Relaxed structures: F-43m AlAs(110) on Fm-3m ScN(100)

4 cells of AlAs(110) on 9 of ScN(100), with [1-11] along [011]; the film is strained by +3.2% and −2.7% in the plane and −0.2% along its normal. The learned potential PET-MAD placed the film on the substrate, for up to three pairs of terminations. DFT then relaxed up to 6 Å on each side of the interface, with the rest of the substrate held and the rest of the film rigid, and the same atoms of each slab alone.

The interface (36 Al, 36 As, 90 N and 90 Sc atoms), relaxed in r2SCAN+rVV10:
252
Lattice="-9.5532 0 0 -3.1844 -9.5532 0 0 0 51.84" pbc="T T F"
N -9.553 -6.37 6.55
N -6.369 -6.37 6.55
N -3.184 -6.37 6.55
N -9.553 -3.186 6.55
N -6.369 -3.186 6.55
N -3.184 -3.186 6.55
N -6.369 -0.002 6.55
N -3.184 -0.002 6.55
N 0 -0.002 6.55
Sc -11.145 -7.963 6.577
Sc -7.961 -7.963 6.577
Sc -4.777 -7.963 6.577
Sc -7.961 -4.778 6.577
Sc -4.777 -4.778 6.577
Sc -1.592 -4.778 6.577
Sc -7.961 -1.594 6.577
Sc -4.777 -1.594 6.577
Sc -1.592 -1.594 6.577
N -11.147 -7.962 8.735
N -7.962 -7.962 8.735
N -4.778 -7.962 8.735
N -7.962 -4.778 8.735
N -4.778 -4.778 8.735
N -1.594 -4.778 8.735
N -7.962 -1.593 8.735
N -4.778 -1.593 8.735
N -1.594 -1.593 8.735
Sc -9.551 -6.369 8.75
Sc -6.366 -6.369 8.75
Sc -3.182 -6.369 8.75
Sc -9.55 -3.184 8.75
Sc -6.366 -3.184 8.75
Sc -3.182 -3.184 8.75
Sc -9.551 0 8.75
Sc -6.366 0 8.75
Sc -3.182 0 8.75
Sc -11.145 -7.961 10.97
Sc -7.961 -7.961 10.97
Sc -4.777 -7.961 10.97
N -9.553 -6.369 10.97
N -6.369 -6.369 10.97
N -3.184 -6.369 10.97
Sc -7.961 -4.777 10.97
Sc -4.777 -4.777 10.97
Sc -1.592 -4.777 10.97
N -9.553 -3.184 10.97
N -6.369 -3.184 10.97
N -3.184 -3.184 10.97
Sc -7.961 -1.592 10.97
Sc -4.777 -1.592 10.97
Sc -1.592 -1.592 10.97
N -6.369 0 10.97
N -3.184 0 10.97
N 0 0 10.97
N -11.145 -7.961 13.221
N -7.961 -7.961 13.221
N -4.777 -7.961 13.221
Sc -9.553 -6.369 13.221
Sc -6.369 -6.369 13.221
Sc -3.184 -6.369 13.221
N -7.961 -4.777 13.221
N -4.777 -4.777 13.221
N -1.592 -4.777 13.221
Sc -9.553 -3.184 13.221
Sc -6.369 -3.184 13.221
Sc -3.184 -3.184 13.221
N -7.961 -1.592 13.221
N -4.777 -1.592 13.221
N -1.592 -1.592 13.221
Sc -6.369 0 13.221
Sc -3.184 0 13.221
Sc 0 0 13.221
Sc -11.145 -7.961 15.473
Sc -7.961 -7.961 15.473
Sc -4.777 -7.961 15.473
N -9.553 -6.369 15.473
N -6.369 -6.369 15.473
N -3.184 -6.369 15.473
Sc -7.961 -4.777 15.473
Sc -4.777 -4.777 15.473
Sc -1.592 -4.777 15.473
N -9.553 -3.184 15.473
N -6.369 -3.184 15.473
N -3.184 -3.184 15.473
Sc -7.961 -1.592 15.473
Sc -4.777 -1.592 15.473
Sc -1.592 -1.592 15.473
N -6.369 0 15.473
N -3.184 0 15.473
N 0 0 15.473
N -11.145 -7.961 17.725
N -7.961 -7.961 17.725
N -4.777 -7.961 17.725
Sc -9.553 -6.369 17.725
Sc -6.369 -6.369 17.725
Sc -3.184 -6.369 17.725
N -7.961 -4.777 17.725
N -4.777 -4.777 17.725
N -1.592 -4.777 17.725
Sc -9.553 -3.184 17.725
Sc -6.369 -3.184 17.725
Sc -3.184 -3.184 17.725
N -7.961 -1.592 17.725
N -4.777 -1.592 17.725
N -1.592 -1.592 17.725
Sc -6.369 0 17.725
Sc -3.184 0 17.725
Sc 0 0 17.725
Sc -11.145 -7.961 19.976
Sc -7.961 -7.961 19.976
Sc -4.777 -7.961 19.976
N -9.553 -6.369 19.976
N -6.369 -6.369 19.976
N -3.184 -6.369 19.976
Sc -7.961 -4.777 19.976
Sc -4.777 -4.777 19.976
Sc -1.592 -4.777 19.976
N -9.553 -3.184 19.976
N -6.369 -3.184 19.976
N -3.184 -3.184 19.976
Sc -7.961 -1.592 19.976
Sc -4.777 -1.592 19.976
Sc -1.592 -1.592 19.976
N -6.369 0 19.976
N -3.184 0 19.976
N 0 0 19.976
Sc -6.382 -9.552 22.202
Sc -9.555 -9.54 22.216
N -11.127 -7.955 22.192
N -7.954 -7.964 22.199
N -4.793 -7.961 22.247
Sc -9.552 -6.378 22.217
Sc -6.376 -6.361 22.21
Sc -3.182 -6.354 22.208
N -7.942 -4.773 22.243
N -4.775 -4.782 22.192
N -1.605 -4.778 22.222
Sc -9.555 -3.175 22.213
Sc -6.37 -3.193 22.21
Sc -3.187 -3.194 22.216
N -7.964 -1.594 22.21
N -4.78 -1.591 22.249
N -1.581 -1.594 22.183
Sc -9.546 -0.014 22.205
N -3.192 -9.508 24.44
Sc -11.158 -7.958 24.441
Sc -4.775 -7.97 24.375
Sc -11.134 -4.773 24.444
Sc -7.944 -1.586 24.449
Sc -4.788 -1.597 24.426
Sc -1.626 -1.587 24.433
Sc -7.957 -7.948 24.487
N -6.37 -6.37 24.533
N -3.201 -6.41 24.458
N -9.523 -6.328 24.456
Sc -7.972 -4.778 24.452
Sc -4.791 -4.779 24.482
N -9.541 -3.22 24.454
N -6.364 -3.175 24.503
N -3.206 -3.158 24.478
N -6.362 -0.019 24.48
N -3.186 -0.009 24.487
N -11.104 -7.884 26.541
N -4.676 -4.869 26.536
N -1.491 -1.571 26.477
N -7.9 -8.024 26.569
Sc -3.157 -6.349 26.639
N -1.622 -4.789 26.646
Sc -9.6 -3.106 26.628
N -7.969 -1.607 26.591
Sc -9.605 -9.473 26.714
Sc -9.599 -6.374 26.695
Sc -3.127 -3.272 26.738
Sc -6.404 -3.147 26.707
Sc -9.504 -0.07 26.65
Sc -3.228 -0.022 26.685
Sc -6.338 -6.392 26.783
N -8.002 -4.677 26.948
N -4.875 -1.562 27.019
N -4.86 -8.035 27.174
Al -7.955 -4.554 28.933
Al -4.737 -8.7 29.014
Al -4.755 -1.825 28.964
As -2.378 -1.653 29.185
As -11.905 -9.041 29.274
As -8.817 -6.76 29.301
As -5.608 -4.149 29.265
Al -11.098 -6.864 29.826
As -8.849 -3.105 30.938
As -5.666 -0.676 31.039
As -5.644 -7.722 31.101
Al -4.985 -5.354 31.247
As -2.557 -5.241 31.237
Al -1.704 -2.88 31.161
Al -8.101 -0.76 31.213
Al -8.066 -7.908 31.262
Al -4.884 -8.963 33.125
Al -8.13 -4.195 33.074
Al -4.9 -1.809 33.105
As -12.011 -8.98 33.157
Al -11.267 -6.598 33.173
As -8.838 -6.582 33.173
As -5.704 -4.148 33.218
As -2.468 -1.763 33.188
Al -8.09 -7.795 35.148
As -5.662 -7.774 35.147
Al -4.906 -5.406 35.148
As -2.478 -5.386 35.147
As -8.847 -2.997 35.147
Al -1.721 -3.018 35.148
Al -8.09 -0.63 35.148
As -5.662 -0.609 35.147
As -12.031 -8.968 37.147
Al -4.906 -8.989 37.147
Al -11.274 -6.601 37.147
As -8.847 -6.58 37.147
Al -8.09 -4.212 37.147
As -5.662 -4.191 37.147
Al -4.906 -1.824 37.147
As -2.478 -1.803 37.147
Al -8.09 -7.795 39.146
As -5.662 -7.774 39.146
Al -4.906 -5.406 39.146
As -2.478 -5.386 39.146
As -8.847 -2.997 39.146
Al -1.721 -3.018 39.146
Al -8.09 -0.63 39.146
As -5.662 -0.609 39.146
Al -4.898 -9.001 41.125
Al -11.267 -6.613 41.125
Al -8.082 -4.225 41.125
Al -4.898 -1.837 41.125
As -12.016 -8.99 41.16
As -8.831 -6.602 41.16
As -5.647 -4.213 41.16
As -2.462 -1.825 41.16
As -5.662 -7.762 43.123
As -2.478 -5.374 43.123
As -8.847 -2.986 43.123
As -5.662 -0.597 43.123
Al -8.09 -7.777 43.231
Al -4.905 -5.389 43.231
Al -1.721 -3.001 43.231
Al -8.09 -0.613 43.231
Al -4.648 -9.337 44.661
Al -11.016 -6.949 44.661
Al -7.832 -4.561 44.661
Al -4.648 -2.172 44.661
As -11.92 -9.089 45.343
As -8.736 -6.7 45.343
As -5.551 -4.312 45.343
As -2.367 -1.924 45.343

The strained slab of F-43m AlAs(110) alone (36 Al and 36 As atoms), relaxed in r2SCAN+rVV10:
72
Lattice="-9.5532 0 0 -3.1844 -9.5532 0 0 0 30.24" pbc="T T F"
As -11.911 -9.085 6.927
As -8.726 -6.697 6.928
As -5.542 -4.309 6.926
As -2.357 -1.921 6.926
Al -4.639 -9.332 7.609
Al -11.007 -6.945 7.609
Al -7.822 -4.556 7.608
Al -4.638 -2.168 7.607
Al -8.08 -7.772 9.038
Al -4.896 -5.384 9.037
Al -1.712 -2.995 9.037
Al -8.081 -0.607 9.037
As -5.653 -7.758 9.145
As -2.469 -5.369 9.144
As -8.837 -2.981 9.144
As -5.654 -0.593 9.144
As -12.011 -8.982 11.106
Al -4.892 -8.994 11.141
Al -11.261 -6.605 11.14
As -8.826 -6.593 11.106
Al -8.076 -4.217 11.14
As -5.642 -4.205 11.106
Al -4.892 -1.829 11.141
As -2.458 -1.816 11.107
Al -8.084 -7.788 13.119
As -5.656 -7.767 13.118
Al -4.899 -5.4 13.119
As -2.471 -5.379 13.118
As -8.84 -2.991 13.118
Al -1.715 -3.012 13.119
Al -8.084 -0.623 13.119
As -5.656 -0.603 13.118
As -12.025 -8.962 15.118
Al -4.899 -8.982 15.118
Al -11.268 -6.594 15.118
As -8.84 -6.573 15.118
Al -8.084 -4.206 15.118
As -5.656 -4.185 15.118
Al -4.899 -1.818 15.118
As -2.471 -1.797 15.118
Al -8.084 -7.788 17.117
As -5.656 -7.767 17.117
Al -4.899 -5.4 17.117
As -2.471 -5.379 17.117
As -8.84 -2.991 17.117
Al -1.715 -3.012 17.117
Al -8.084 -0.623 17.117
As -5.656 -0.603 17.117
As -12.009 -8.983 19.131
Al -4.891 -8.995 19.096
Al -11.26 -6.607 19.096
As -8.825 -6.595 19.131
Al -8.076 -4.218 19.096
As -5.64 -4.207 19.131
Al -4.891 -1.83 19.096
As -2.456 -1.819 19.131
As -5.656 -7.756 21.094
As -2.471 -5.368 21.094
As -8.84 -2.979 21.094
As -5.656 -0.591 21.094
Al -8.083 -7.771 21.202
Al -4.899 -5.383 21.202
Al -1.714 -2.994 21.202
Al -8.083 -0.606 21.202
Al -4.641 -9.331 22.632
Al -11.01 -6.943 22.632
Al -7.825 -4.554 22.632
Al -4.641 -2.166 22.632
As -11.914 -9.082 23.314
As -8.729 -6.694 23.314
As -5.545 -4.306 23.314
As -2.361 -1.917 23.314
